Relaxed structures from a DFT study of B substituting for Si at the coincidence interface of C54 TiSi2(001) with Ta-terminated WC-type TaN(0001)

They can include metastable forms and reference structures, such as a clean host or a free molecule. Learned potentials proposed many of the starting structures, and made any amorphous part.

A periodic cell (BN57Si83Ta76Ti42), relaxed in r2SCAN with the first 59 atoms held:
259
Lattice="11.873 4.1324 0 2.3153 12.3972 0 0.4343 0.3208 24.1686" pbc="T T T"
Si 9.677 5.184 0.043
Si 1.862 6.778 0.019
Si 11.534 9.243 0.044
Si 6.886 9.517 0.03
Si 9.254 13.651 0
Si 4.654 2.365 0.056
Si 4.646 5.151 0.074
Si 6.914 6.719 0.055
Si 11.966 6.687 0.053
Ti 7.105 4.066 0.214
Ti 4.449 7.797 0.209
Si 2.211 9.549 0.192
Ti 6.93 12.13 0.25
Si 11.642 14.684 0.176
Ti 2.358 3.856 0.275
Ti 9.185 8.05 0.252
Ti 11.47 12.011 0.262
Ti 2.332 12.211 0.251
Si 2.337 1.17 0.476
Si 9.191 10.695 0.472
N 4.454 2.196 20.539
N 1.575 2.393 20.547
N 8.96 4.377 20.502
N 6.085 4.59 20.497
N 3.201 4.788 20.518
N 10.556 6.762 20.51
N 7.686 6.989 20.485
N 4.837 7.207 20.481
N 1.982 7.398 20.511
N 12.201 9.172 20.499
N 9.325 9.377 20.541
N 6.466 9.595 20.469
N 3.54 9.807 20.475
N 8.063 11.978 20.526
N 5.159 12.203 20.525
N 12.563 14.166 20.527
N 9.671 14.342 20.477
N 14.159 16.542 20.509
N 10.945 11.767 20.552
Ta 7.452 3.585 21.884
Ta 4.952 8.907 21.865
Ta 6.556 11.261 21.943
Ta 8.157 13.649 21.947
Ta 4.6 3.892 22.011
Ta 1.677 4.059 21.974
Ta 11.893 5.793 21.985
Ta 8.993 6.063 21.969
Ta 6.201 6.26 21.992
Ta 3.402 6.442 21.974
Ta 10.73 8.451 21.969
Ta 7.803 8.623 21.984
Ta 2.095 9.028 22.011
Ta 12.369 10.837 21.98
Ta 3.634 11.432 21.972
Ta 11.091 13.462 21.982
Ta 12.641 15.888 22.016
Ta 2.965 1.464 22.104
Ta 9.436 11.041 22.095
Si 5.025 10.939 24.163
Ti 3.358 5.904 2.221
Ti 8.178 5.915 2.216
Si 8.246 3.171 2.304
Si 0.97 4.538 2.296
Si 5.745 4.505 2.293
Si 10.539 4.497 2.316
Si 5.793 7.307 2.291
Si 10.567 7.286 2.271
Si 3.288 8.642 2.297
Ti 5.719 10.034 2.292
Si 12.854 11.457 2.322
Ti 8.129 14.182 2.316
Ti 1.025 1.809 2.397
Si 3.486 3.139 2.387
Si 8.051 8.68 2.374
Ti 10.505 10.013 2.397
Si 3.42 11.438 2.375
Si 8.095 11.452 2.428
Si 5.755 12.771 2.43
Si 10.432 12.778 2.411
Ti 12.862 14.176 2.371
Si 8.13 4.528 4.437
Si 3.431 7.271 4.428
Si 8.193 7.275 4.449
Si 5.716 8.616 4.443
Ti 3.43 1.779 4.532
Si 1.076 3.196 4.505
Si 5.847 3.181 4.486
Si 3.37 4.528 4.462
Ti 5.778 5.895 4.455
Ti 10.541 5.908 4.454
Si 10.476 8.606 4.498
Ti 3.379 10.012 4.454
Ti 8.125 10.023 4.511
Ti 12.888 10.03 4.469
Si 5.787 11.392 4.489
Si 10.52 11.421 4.503
Si 3.34 12.773 4.477
Si 8.089 12.802 4.515
Si 12.845 12.778 4.478
Ti 10.494 14.199 4.487
Si 12.894 15.563 4.474
Si 2.181 2.466 6.648
Ti 4.595 3.829 6.635
Ti 9.367 3.821 6.602
Si 2.242 5.189 6.628
Si 7.02 5.185 6.609
Si 11.771 5.243 6.567
Si 4.524 6.547 6.603
Si 9.297 6.545 6.628
Ti 2.19 7.909 6.579
Ti 6.944 7.936 6.593
Ti 11.703 7.96 6.639
Si 4.592 9.304 6.569
Si 9.345 9.294 6.629
Si 2.167 10.679 6.559
Si 6.913 10.694 6.627
Si 11.662 10.681 6.6
Ti 4.567 12.088 6.583
Ti 9.309 12.091 6.628
Si 11.705 13.461 6.587
Si 9.256 14.834 6.65
Si 6.986 13.49 6.653
Si 2.266 9.328 8.638
Si 4.607 10.65 8.649
Si 2.344 1.055 8.707
Si 2.119 6.529 8.741
Si 6.876 6.511 8.714
Si 6.985 9.339 8.726
Si 9.243 10.653 8.68
Ti 11.721 12.075 8.704
Si 11.73 14.779 8.735
Ti 14.088 16.225 8.652
Si 4.601 2.426 8.797
Si 9.458 5.147 8.771
Si 4.632 5.259 8.795
Si 11.703 6.566 8.755
Ti 4.598 7.945 8.77
Ti 9.285 7.882 8.846
Si 11.636 9.375 8.787
Ti 6.975 12.082 8.807
Si 9.431 13.457 8.802
Ti 2.19 3.822 8.859
Ti 7.035 3.802 8.851
Si 3.524 11.494 10.591
Ti 1.206 1.745 10.795
Ti 8.133 5.709 10.798
Ti 10.091 9.807 10.832
Ti 5.745 10.085 10.845
Ti 13.094 14.216 10.793
Ti 3.204 5.617 10.872
Si 6.844 7.841 10.863
Si 13.124 11.626 10.903
Si 10.566 12.479 10.938
Ti 8.313 14.431 10.86
Si 3.51 3.014 11.001
Si 10.829 4.474 10.972
Si 5.708 4.707 11.018
Si 10.67 6.937 10.995
Si 5.775 12.691 11.048
Si 10.839 15.331 11.025
Si 12.509 8.962 11.085
Si 8.075 11.714 11.132
Si 3.595 8.283 11.162
B 8.944 7.83 11.369
Ta 3.663 11.497 13.134
Ta 7.376 3.699 13.247
Ta 4.575 3.881 13.248
Ta 6.171 6.259 13.187
Ta 10.705 8.451 13.227
Ta 7.82 8.698 13.191
Ta 12.318 10.793 13.212
Ta 11.027 13.521 13.223
Ta 12.585 15.815 13.246
Ta 2.967 1.514 13.256
Ta 1.764 4.06 13.269
Ta 11.931 5.808 13.267
Ta 9.111 6.084 13.269
Ta 4.96 8.885 13.302
Ta 2.028 9.053 13.256
Ta 9.464 11.115 13.271
Ta 6.535 11.28 13.315
Ta 3.334 6.527 13.36
Ta 8.136 13.61 13.354
N 1.575 2.407 14.734
N 8.937 4.391 14.714
N 6.065 4.62 14.724
N 10.581 6.794 14.733
N 7.705 7.013 14.682
N 1.918 7.423 14.747
N 12.224 9.149 14.712
N 9.332 9.399 14.697
N 6.441 9.614 14.738
N 3.553 9.82 14.702
N 10.942 11.788 14.719
N 5.15 12.216 14.717
N 12.544 14.164 14.719
N 9.651 14.398 14.728
N 14.143 16.545 14.693
N 4.459 2.211 14.752
N 3.205 4.821 14.752
N 4.836 7.213 14.755
N 8.054 11.974 14.778
Ta 7.824 8.662 16.149
Ta 3.66 11.483 16.142
Ta 2.96 1.476 16.179
Ta 7.461 3.658 16.157
Ta 4.579 3.872 16.177
Ta 1.702 4.081 16.174
Ta 11.954 5.825 16.166
Ta 9.077 6.053 16.156
Ta 6.204 6.273 16.152
Ta 3.319 6.481 16.184
Ta 10.702 8.442 16.158
Ta 4.936 8.878 16.164
Ta 2.05 9.093 16.162
Ta 12.313 10.832 16.163
Ta 9.439 11.048 16.179
Ta 6.55 11.269 16.181
Ta 11.045 13.442 16.163
Ta 8.163 13.659 16.189
Ta 12.653 15.835 16.156
N 4.459 2.199 17.634
N 1.583 2.413 17.63
N 8.963 4.378 17.608
N 6.082 4.596 17.612
N 3.201 4.806 17.628
N 10.578 6.772 17.614
N 7.702 6.992 17.606
N 4.825 7.204 17.612
N 1.937 7.422 17.622
N 12.197 9.161 17.619
N 9.322 9.382 17.618
N 6.442 9.599 17.61
N 3.549 9.82 17.605
N 10.936 11.77 17.624
N 8.056 11.986 17.631
N 5.16 12.21 17.622
N 12.546 14.164 17.616
N 9.667 14.379 17.619
N 14.156 16.553 17.611
Ta 4.94 8.871 19.046
Ta 2.962 1.471 19.099
Ta 7.465 3.645 19.054
Ta 4.582 3.86 19.079
Ta 1.701 4.078 19.081
Ta 11.953 5.822 19.076
Ta 9.08 6.042 19.062
Ta 6.201 6.258 19.056
Ta 3.325 6.469 19.072
Ta 10.698 8.437 19.072
Ta 7.825 8.658 19.059
Ta 2.057 9.086 19.07
Ta 12.319 10.825 19.076
Ta 9.443 11.043 19.096
Ta 6.554 11.264 19.07
Ta 3.666 11.481 19.062
Ta 11.053 13.429 19.073
Ta 8.166 13.648 19.076
Ta 12.66 15.825 19.07

A periodic cell (N57Si84Ta76Ti42), relaxed in r2SCAN with the first 59 atoms held:
259
Lattice="11.873 4.1324 0 2.3153 12.3972 0 0.4343 0.3208 24.1686" pbc="T T T"
Si 9.677 5.184 0.043
Si 1.862 6.778 0.019
Si 11.534 9.243 0.044
Si 6.886 9.517 0.03
Si 9.254 13.651 0
Si 4.654 2.365 0.056
Si 4.646 5.151 0.074
Si 6.914 6.719 0.055
Si 11.966 6.687 0.053
Ti 7.105 4.066 0.214
Ti 4.449 7.797 0.209
Si 2.211 9.549 0.192
Ti 6.93 12.13 0.25
Si 11.642 14.684 0.176
Ti 2.358 3.856 0.275
Ti 9.185 8.05 0.252
Ti 11.47 12.011 0.262
Ti 2.332 12.211 0.251
Si 2.337 1.17 0.476
Si 9.191 10.695 0.472
N 4.454 2.196 20.539
N 1.575 2.393 20.547
N 8.96 4.377 20.502
N 6.085 4.59 20.497
N 3.201 4.788 20.518
N 10.556 6.762 20.51
N 7.686 6.989 20.485
N 4.837 7.207 20.481
N 1.982 7.398 20.511
N 12.201 9.172 20.499
N 9.325 9.377 20.541
N 6.466 9.595 20.469
N 3.54 9.807 20.475
N 8.063 11.978 20.526
N 5.159 12.203 20.525
N 12.563 14.166 20.527
N 9.671 14.342 20.477
N 14.159 16.542 20.509
N 10.945 11.767 20.552
Ta 7.452 3.585 21.884
Ta 4.952 8.907 21.865
Ta 6.556 11.261 21.943
Ta 8.157 13.649 21.947
Ta 4.6 3.892 22.011
Ta 1.677 4.059 21.974
Ta 11.893 5.793 21.985
Ta 8.993 6.063 21.969
Ta 6.201 6.26 21.992
Ta 3.402 6.442 21.974
Ta 10.73 8.451 21.969
Ta 7.803 8.623 21.984
Ta 2.095 9.028 22.011
Ta 12.369 10.837 21.98
Ta 3.634 11.432 21.972
Ta 11.091 13.462 21.982
Ta 12.641 15.888 22.016
Ta 2.965 1.464 22.104
Ta 9.436 11.041 22.095
Si 5.025 10.939 24.163
Ti 3.359 5.926 2.219
Ti 8.181 5.932 2.21
Si 8.249 3.189 2.305
Si 5.748 4.526 2.29
Si 10.54 4.511 2.311
Si 0.974 4.557 2.295
Si 5.794 7.33 2.287
Si 10.564 7.308 2.267
Si 3.293 8.664 2.299
Ti 5.722 10.057 2.286
Si 12.857 11.48 2.323
Ti 8.13 14.204 2.312
Ti 1.026 1.828 2.397
Si 3.485 3.162 2.387
Si 8.053 8.704 2.36
Ti 10.511 10.036 2.393
Si 3.421 11.459 2.381
Si 8.099 11.479 2.422
Si 5.761 12.793 2.428
Si 10.433 12.803 2.406
Ti 12.865 14.196 2.372
Si 8.118 4.555 4.435
Ti 5.768 5.924 4.446
Ti 10.538 5.93 4.436
Si 3.419 7.297 4.432
Si 8.188 7.3 4.423
Si 5.699 8.649 4.428
Si 1.01 0.405 4.483
Ti 3.415 1.808 4.526
Si 1.068 3.224 4.506
Si 5.834 3.211 4.479
Si 3.356 4.556 4.46
Si 10.475 8.634 4.486
Ti 3.362 10.038 4.462
Ti 8.112 10.053 4.494
Ti 12.879 10.059 4.466
Si 5.762 11.418 4.48
Si 10.512 11.45 4.496
Si 8.077 12.837 4.509
Si 12.837 12.806 4.482
Ti 10.482 14.226 4.487
Si 12.882 15.59 4.481
Ti 6.939 7.983 6.546
Si 6.932 2.495 6.644
Ti 4.582 3.862 6.627
Ti 9.35 3.868 6.61
Si 2.235 5.236 6.636
Si 6.997 5.241 6.612
Si 11.756 5.29 6.584
Si 4.519 6.579 6.596
Si 9.287 6.567 6.567
Ti 2.188 7.965 6.588
Ti 11.691 7.997 6.634
Si 4.59 9.348 6.566
Si 9.346 9.383 6.589
Si 2.157 10.736 6.577
Si 11.661 10.733 6.595
Si 6.908 10.766 6.591
Ti 4.559 12.135 6.579
Ti 9.308 12.153 6.611
Si 6.972 13.539 6.644
Si 11.706 13.516 6.589
Si 2.167 2.496 6.651
Si 6.917 9.394 8.646
Si 4.582 10.708 8.648
Si 2.304 1.091 8.713
Si 6.873 6.633 8.684
Ti 9.335 7.961 8.677
Si 2.238 9.386 8.674
Si 9.25 10.729 8.685
Ti 11.687 12.13 8.702
Si 11.676 14.848 8.749
Ti 14.037 16.284 8.677
Si 4.575 2.466 8.798
Si 9.388 5.234 8.79
Si 4.621 5.269 8.771
Si 2.113 6.602 8.767
Si 11.671 6.615 8.795
Ti 4.542 7.984 8.767
Si 11.679 9.418 8.763
Ti 6.95 12.13 8.782
Si 9.384 13.523 8.777
Ti 2.181 3.865 8.864
Ti 7.003 3.871 8.853
Si 8.017 8.621 10.596
Si 3.476 11.494 10.598
Ti 1.179 1.784 10.814
Ti 8.002 5.98 10.804
Ti 10.291 9.943 10.823
Ti 5.757 10.059 10.823
Ti 13.028 14.277 10.811
Ti 3.28 5.729 10.856
Si 12.906 11.618 10.887
Si 10.459 12.617 10.893
Ti 8.249 14.395 10.866
Si 3.465 3.081 11.004
Si 8.501 3.116 11.025
Si 5.736 4.645 11.013
Si 10.788 4.62 11.022
Si 10.35 7.176 11.028
Si 5.705 7.446 11.029
Si 5.781 12.69 11.029
Si 3.413 8.558 11.063
Si 12.558 8.839 11.06
Si 8.074 11.584 11.085
Ta 7.822 8.651 13.143
Ta 3.667 11.47 13.138
Ta 2.984 1.502 13.241
Ta 6.188 6.23 13.246
Ta 12.353 10.764 13.234
Ta 11.026 13.495 13.221
Ta 7.378 3.668 13.267
Ta 4.585 3.868 13.251
Ta 1.783 4.047 13.275
Ta 11.936 5.8 13.275
Ta 9.115 6.058 13.265
Ta 10.753 8.443 13.265
Ta 4.941 8.868 13.29
Ta 2.021 9.038 13.26
Ta 9.475 11.071 13.265
Ta 6.54 11.258 13.3
Ta 12.594 15.796 13.254
Ta 3.334 6.51 13.373
Ta 8.149 13.591 13.363
N 1.586 2.396 14.734
N 8.942 4.369 14.725
N 6.068 4.595 14.749
N 10.585 6.78 14.744
N 7.711 6.985 14.691
N 12.24 9.135 14.737
N 9.331 9.377 14.691
N 6.449 9.588 14.711
N 3.545 9.813 14.708
N 10.949 11.772 14.715
N 5.155 12.204 14.708
N 12.546 14.148 14.726
N 9.66 14.379 14.737
N 14.149 16.531 14.695
N 4.467 2.197 14.751
N 3.219 4.811 14.763
N 4.849 7.202 14.761
N 1.924 7.413 14.762
N 8.057 11.951 14.768
Ta 7.829 8.648 16.141
Ta 3.665 11.474 16.143
Ta 2.966 1.464 16.175
Ta 7.466 3.644 16.167
Ta 4.584 3.858 16.184
Ta 1.71 4.07 16.181
Ta 11.96 5.815 16.167
Ta 9.083 6.04 16.16
Ta 6.21 6.261 16.166
Ta 3.326 6.472 16.19
Ta 10.705 8.429 16.167
Ta 4.942 8.869 16.162
Ta 2.055 9.084 16.168
Ta 12.317 10.82 16.173
Ta 9.44 11.033 16.173
Ta 6.553 11.253 16.171
Ta 11.049 13.427 16.165
Ta 8.166 13.643 16.189
Ta 12.657 15.823 16.16
N 4.463 2.189 17.635
N 1.587 2.404 17.632
N 8.967 4.369 17.612
N 6.085 4.586 17.619
N 3.206 4.798 17.633
N 10.582 6.762 17.619
N 7.707 6.985 17.61
N 4.828 7.199 17.616
N 1.942 7.415 17.627
N 12.202 9.153 17.625
N 9.323 9.374 17.618
N 6.446 9.591 17.607
N 3.553 9.813 17.606
N 10.937 11.761 17.625
N 8.057 11.975 17.628
N 5.164 12.201 17.619
N 12.549 14.156 17.619
N 9.67 14.368 17.622
N 14.16 16.546 17.613
Ta 4.942 8.868 19.046
Ta 2.964 1.466 19.098
Ta 7.467 3.639 19.057
Ta 4.584 3.855 19.082
Ta 1.703 4.074 19.084
Ta 11.956 5.818 19.077
Ta 9.082 6.038 19.064
Ta 6.203 6.254 19.06
Ta 3.327 6.465 19.075
Ta 10.699 8.432 19.075
Ta 7.826 8.654 19.058
Ta 2.059 9.083 19.071
Ta 12.321 10.821 19.079
Ta 9.443 11.038 19.095
Ta 6.556 11.26 19.067
Ta 3.668 11.477 19.062
Ta 11.054 13.424 19.074
Ta 8.168 13.642 19.076
Ta 12.662 15.821 19.071

A slab (BN57Si83Ta76Ti42), relaxed in r2SCAN with the first 59 atoms held:
259
Lattice="11.873 4.1324 0 2.3153 12.3972 0 0 0 34.83" pbc="T T F"
N 11.844 4.145 13.745
N 8.96 4.377 13.738
N 6.085 4.59 13.733
N 10.556 6.762 13.746
N 7.686 6.989 13.722
N 4.837 7.207 13.717
N 1.982 7.398 13.747
N 12.201 9.172 13.735
N 6.466 9.595 13.705
N 3.54 9.807 13.711
N 9.671 14.342 13.713
N 4.454 2.196 13.775
N 1.575 2.393 13.783
N 3.201 4.788 13.755
N 9.325 9.377 13.777
N 10.945 11.767 13.788
N 8.063 11.978 13.762
N 5.159 12.203 13.761
N 12.563 14.166 13.763
Ta 7.452 3.585 15.12
Ta 4.952 8.907 15.101
Ta 4.6 3.892 15.247
Ta 1.677 4.059 15.21
Ta 11.893 5.793 15.221
Ta 8.993 6.063 15.205
Ta 6.201 6.26 15.228
Ta 3.402 6.442 15.21
Ta 10.73 8.451 15.205
Ta 7.803 8.623 15.22
Ta 2.095 9.028 15.248
Ta 12.369 10.837 15.216
Ta 6.556 11.261 15.179
Ta 3.634 11.432 15.209
Ta 11.091 13.462 15.218
Ta 8.157 13.649 15.183
Ta 2.965 1.464 15.34
Ta 9.436 11.041 15.331
Ta 12.641 15.888 15.252
Si 10.111 5.504 17.448
Si 2.297 7.098 17.423
Si 11.968 9.564 17.449
Si 7.32 9.838 17.435
Si 5.025 10.939 17.399
Si 9.688 13.972 17.405
Si 5.088 2.686 17.46
Si 5.08 5.472 17.479
Si 7.348 7.04 17.46
Si 12.4 7.008 17.458
Ti 7.539 4.386 17.619
Ti 4.884 8.118 17.614
Si 2.646 9.87 17.597
Si 12.076 15.005 17.581
Ti 2.792 4.176 17.679
Ti 9.619 8.371 17.657
Ti 11.904 12.332 17.666
Ti 2.766 12.532 17.655
Ti 7.364 12.45 17.655
Si 2.771 1.491 17.88
Si 9.625 11.016 17.877
B 5.18 12.203 5.077
Ta 2.975 1.498 6.471
Ta 7.453 3.632 6.5
Ta 4.595 3.888 6.513
Ta 1.708 4.098 6.514
Ta 11.993 5.797 6.51
Ta 9.102 6.027 6.5
Ta 6.203 6.272 6.497
Ta 3.329 6.495 6.505
Ta 10.719 8.41 6.51
Ta 7.842 8.627 6.509
Ta 4.944 8.899 6.501
Ta 2.04 9.07 6.509
Ta 12.315 10.82 6.506
Ta 9.454 11.028 6.514
Ta 6.579 11.241 6.466
Ta 3.649 11.463 6.464
Ta 11.025 13.424 6.509
Ta 8.136 13.635 6.508
Ta 12.639 15.815 6.512
N 4.485 2.204 7.99
N 1.58 2.423 7.992
N 11.832 4.159 7.987
N 8.963 4.365 7.976
N 6.086 4.591 7.976
N 3.209 4.813 7.983
N 10.592 6.754 7.974
N 7.71 6.976 7.974
N 4.825 7.205 7.967
N 1.939 7.416 7.982
N 12.204 9.154 7.986
N 9.329 9.365 7.982
N 6.443 9.572 7.982
N 3.552 9.791 7.982
N 10.933 11.759 7.986
N 8.071 11.985 7.989
N 5.172 12.201 7.973
N 12.538 14.152 7.981
N 9.658 14.369 7.973
Ta 2.971 1.469 9.4
Ta 7.465 3.643 9.397
Ta 4.586 3.861 9.407
Ta 1.708 4.078 9.411
Ta 11.964 5.818 9.407
Ta 9.085 6.033 9.399
Ta 6.206 6.255 9.395
Ta 3.323 6.473 9.401
Ta 10.703 8.426 9.407
Ta 7.823 8.645 9.401
Ta 4.939 8.865 9.392
Ta 2.055 9.081 9.404
Ta 12.316 10.82 9.408
Ta 9.436 11.037 9.412
Ta 6.554 11.257 9.391
Ta 3.672 11.475 9.39
Ta 11.047 13.428 9.406
Ta 8.167 13.648 9.405
Ta 12.662 15.821 9.405
N 4.824 7.197 10.846
N 6.443 9.593 10.846
N 3.554 9.809 10.849
N 4.464 2.192 10.866
N 1.591 2.408 10.869
N 11.846 4.15 10.859
N 8.967 4.367 10.853
N 6.085 4.585 10.853
N 3.205 4.801 10.862
N 10.583 6.761 10.86
N 7.704 6.979 10.852
N 1.944 7.413 10.86
N 12.2 9.154 10.864
N 9.324 9.374 10.864
N 10.935 11.761 10.867
N 8.056 11.979 10.861
N 5.171 12.204 10.856
N 12.549 14.154 10.862
N 9.666 14.368 10.856
Ta 2.965 1.467 12.33
Ta 7.466 3.639 12.291
Ta 4.583 3.855 12.313
Ta 1.705 4.075 12.317
Ta 11.957 5.819 12.315
Ta 9.082 6.037 12.303
Ta 6.201 6.253 12.294
Ta 3.327 6.465 12.304
Ta 10.7 8.432 12.313
Ta 7.825 8.654 12.299
Ta 4.942 8.867 12.281
Ta 2.059 9.082 12.308
Ta 12.321 10.821 12.315
Ta 9.442 11.039 12.332
Ta 6.557 11.261 12.299
Ta 3.67 11.477 12.3
Ta 11.053 13.424 12.312
Ta 8.167 13.643 12.307
Ta 12.662 15.821 12.311
Ti 3.793 6.253 19.622
Ti 8.612 6.256 19.617
Si 8.685 3.513 19.702
Si 6.183 4.85 19.686
Si 10.971 4.839 19.723
Si 1.406 4.874 19.693
Si 10.999 7.623 19.68
Si 6.23 7.661 19.697
Si 3.727 8.992 19.708
Ti 6.155 10.378 19.699
Si 13.294 11.805 19.723
Ti 8.564 14.521 19.711
Ti 1.461 2.145 19.803
Si 3.915 3.479 19.781
Si 8.488 9.025 19.774
Ti 10.945 10.354 19.797
Si 3.854 11.78 19.794
Si 8.53 11.792 19.83
Si 6.191 13.107 19.834
Si 10.865 13.122 19.8
Ti 13.299 14.519 19.778
Si 3.783 4.882 21.84
Si 8.552 4.879 21.827
Ti 6.196 6.248 21.839
Si 3.843 7.631 21.837
Si 8.609 7.625 21.84
Si 1.45 0.724 21.899
Ti 3.852 2.129 21.92
Si 1.505 3.543 21.9
Si 6.274 3.529 21.856
Ti 1.432 6.25 21.858
Ti 10.971 6.252 21.87
Si 6.121 8.974 21.857
Si 10.898 8.957 21.892
Ti 3.796 10.365 21.885
Ti 8.547 10.373 21.915
Si 6.2 11.742 21.903
Si 10.947 11.777 21.89
Si 13.275 13.12 21.884
Si 8.52 13.154 21.905
Ti 10.922 14.544 21.876
Si 13.325 15.908 21.89
Si 0.31 1.434 24.024
Si 2.603 2.801 24.034
Si 7.372 2.796 24.003
Ti 5.018 4.188 23.973
Ti 9.776 4.197 23.991
Si 2.662 5.569 24.004
Si 7.424 5.566 23.977
Si 4.969 6.932 23.97
Si 9.724 6.931 23.996
Ti 2.629 8.322 24.01
Ti 7.375 8.316 23.983
Ti 12.129 8.31 24.011
Si 5.03 9.729 24.022
Si 9.786 9.688 24.019
Si 2.583 11.079 24.017
Si 7.337 11.071 24.022
Si 12.097 11.058 23.978
Ti 4.982 12.457 24.009
Ti 9.743 12.45 24.012
Si 7.385 13.83 24.02
Si 12.144 13.848 23.979
Si 5.064 2.8 26.098
Si 5.011 5.572 26.099
Si 9.808 5.551 26.134
Si 2.555 6.927 26.128
Si 7.333 6.928 26.111
Si 12.126 6.94 26.134
Ti 4.975 8.286 26.149
Si 7.329 9.727 26.121
Si 12.112 9.724 26.117
Si 9.698 11.05 26.139
Si 4.931 11.079 26.145
Ti 12.117 12.447 26.095
Si 9.8 13.82 26.148
Si 12.113 15.181 26.115
Si 2.697 1.408 26.181
Ti 2.641 4.184 26.201
Ti 7.409 4.189 26.168
Ti 9.715 8.313 26.193
Si 2.683 9.733 26.184
Ti 2.624 12.454 26.196
Ti 7.377 12.466 26.176
Ti 1.467 2.165 28.244
Si 3.999 3.264 28.212
Si 8.736 3.457 28.22
Si 1.253 4.927 28.237
Si 6.017 4.919 28.226
Ti 3.745 6.203 28.22
Ti 8.569 6.262 28.216
Si 6.26 7.541 28.25
Si 11.054 7.567 28.241
Ti 6.05 10.381 28.238
Ti 8.61 14.528 28.238
Si 10.861 4.911 28.256
Si 1.445 7.675 28.264
Si 3.716 8.986 28.321
Si 8.331 9.117 28.259
Ti 10.898 10.367 28.277
Si 8.692 11.788 28.256
Si 5.957 13.04 28.291
Si 10.996 13.102 28.284
Ti 13.301 14.508 28.267
